Relaxed crystal structures

Co2MnGe (Fm-3m), relaxed in PBE:
{"group": "Fm-3m", "cell": {"a": 5.732}, "sites": [["Mn", "4a", 0, 0, 0], ["Ge", "4b", 0.5, 0.5, 0.5], ["Co", "8c", 0.25, 0.25, 0.25]]}

MnRhGe (P-62m), relaxed in r2SCAN:
{"group": "P-62m", "cell": {"a": 6.508, "c": 3.626}, "sites": [["Mn", "3g", 0.5918, 0, 0.5], ["Rh", "3f", 0.2567, 0, 0], ["Ge", "2c", "1/3", "2/3", 0], ["Ge", "1b", 0, 0, 0.5]]}

Ir2MnGe (I4/mmm), relaxed in r2SCAN:
{"group": "I4/mmm", "cell": {"a": 4.025, "c": 6.895}, "sites": [["Ir", "4d", 0, 0.5, 0.25], ["Mn", "2a", 0, 0, 0], ["Ge", "2b", 0, 0, 0.5]]}

MnCoIrGe (R-3m), relaxed in r2SCAN:
{"group": "R-3m", "cell": {"a": 4.182, "c": 20.451}, "sites": [["Ge", "3a", 0, 0, 0], ["Ge", "3b", 0, 0, 0.5], ["Ir", "6c", 0, 0, 0.1251], ["Mn", "6c", 0, 0, 0.2566], ["Co", "6c", 0, 0, 0.3757]]}
